Relaxed structures: P4/mmm K2PtCl4(100) on P-3m1 MgI2(0001)

2 cells of K2PtCl4(100) on 4 of MgI2(0001), with [010] along [1-100]; the film is strained by +3.2% and +2.6% in the plane and −1.1% along its normal. The learned potential PET-MAD placed the film on the substrate, for up to three pairs of terminations. DFT then relaxed up to 6 Å on each side of the interface, with the rest of the substrate held and the rest of the film rigid, and the same atoms of each slab alone.

The interface (24 Cl, 24 I, 12 K, 12 Mg and 6 Pt atoms), relaxed in r2SCAN+rVV10:
78
Lattice="0 7.1972 0 -8.3107 0 0 0 0 53.76" pbc="T T F"
I -6.236 1.196 7.319
I -2.08 1.196 7.319
I -4.158 4.794 7.319
I -0.003 4.794 7.319
Mg -6.238 3.593 8.973
Mg -2.083 3.593 8.973
Mg -4.16 7.192 8.973
Mg -0.005 7.192 8.973
I -4.16 2.395 10.633
I -0.005 2.395 10.633
I -6.238 5.993 10.633
I -2.083 5.993 10.633
I -6.233 1.2 14.153
I -2.078 1.2 14.153
I -4.155 4.798 14.153
I 0 4.798 14.153
Mg -4.155 0 15.819
Mg 0 0 15.819
Mg -6.233 3.599 15.819
Mg -2.078 3.599 15.819
I -4.155 2.399 17.485
I 0 2.399 17.485
I -6.233 5.998 17.485
I -2.078 5.998 17.485
I -6.223 1.212 20.988
I -2.08 1.212 20.988
I -8.306 4.811 21.005
I -4.152 4.782 21.001
Mg -8.306 0.052 22.649
Mg -4.152 7.18 22.639
Mg -6.248 3.595 22.685
Mg -2.055 3.595 22.683
I -6.243 6.014 24.311
I -2.059 6.015 24.308
I -8.307 2.404 24.366
I -4.151 2.388 24.351
K -4.139 4.971 27.015
Cl -6.337 3.314 28.136
Cl -1.946 3.306 28.136
Cl -6.304 6.678 28.173
Cl -1.964 6.67 28.17
K -8.29 1.377 29.781
K -4.133 1.385 29.781
Pt -6.274 4.982 29.754
Pt -1.992 4.975 29.753
Cl -6.216 3.318 31.364
Cl -2.045 3.313 31.366
Cl -6.204 6.62 31.388
Cl -2.05 6.615 31.386
K -8.283 4.96 33.194
K -4.128 4.96 33.194
Cl -6.205 3.302 35.022
Cl -2.05 3.302 35.022
Cl -6.205 6.618 35.022
Cl -2.05 6.618 35.022
K -8.283 1.36 36.64
K -4.128 1.36 36.64
Pt -6.205 4.96 36.64
Pt -2.05 4.96 36.64
Cl -6.205 3.302 38.259
Cl -2.05 3.302 38.259
Cl -6.205 6.617 38.259
Cl -2.05 6.617 38.259
K -8.283 4.96 40.087
K -4.128 4.96 40.087
Cl -6.193 3.301 41.885
Cl -2.065 3.302 41.886
Cl -6.19 6.62 41.885
Cl -2.063 6.624 41.881
K -8.287 1.365 43.433
K -4.128 1.365 43.526
Pt -6.186 4.962 43.508
Pt -2.066 4.966 43.507
Cl -6.195 3.277 45.114
Cl -2.08 3.287 45.116
Cl -6.184 6.644 45.115
Cl -2.073 6.647 45.115
K -8.286 4.964 46.457

The strained slab of P4/mmm K2PtCl4(100) alone (24 Cl, 12 K and 6 Pt atoms), relaxed in r2SCAN+rVV10:
42
Lattice="0 7.1972 0 -8.3107 0 0 0 0 33.6" pbc="T T F"
K -4.129 4.964 7.026
Cl -6.249 3.286 8.317
Cl -2.011 3.282 8.317
Cl -6.248 6.645 8.318
Cl -2.009 6.641 8.318
K -8.282 1.365 9.918
Pt -6.23 4.965 9.918
Pt -2.025 4.962 9.919
K -4.126 1.364 9.981
Cl -6.21 3.313 11.54
Cl -2.04 3.31 11.541
Cl -6.209 6.615 11.542
Cl -2.038 6.613 11.542
K -8.278 4.961 13.352
K -4.123 4.961 13.352
Cl -6.201 3.303 15.18
Cl -2.045 3.303 15.18
Cl -6.201 6.619 15.18
Cl -2.045 6.619 15.18
K -8.278 1.361 16.798
K -4.123 1.361 16.798
Pt -6.201 4.961 16.798
Pt -2.046 4.961 16.798
Cl -6.201 3.303 18.417
Cl -2.046 3.303 18.417
Cl -6.201 6.619 18.417
Cl -2.046 6.619 18.417
K -8.278 4.961 20.245
K -4.123 4.961 20.245
Cl -6.188 3.303 22.043
Cl -2.06 3.303 22.044
Cl -6.186 6.622 22.043
Cl -2.058 6.625 22.039
K -8.282 1.366 23.591
K -4.124 1.366 23.684
Pt -6.182 4.963 23.666
Pt -2.061 4.967 23.665
Cl -6.191 3.279 25.272
Cl -2.075 3.288 25.274
Cl -6.179 6.645 25.273
Cl -2.068 6.648 25.273
K -8.281 4.965 26.615
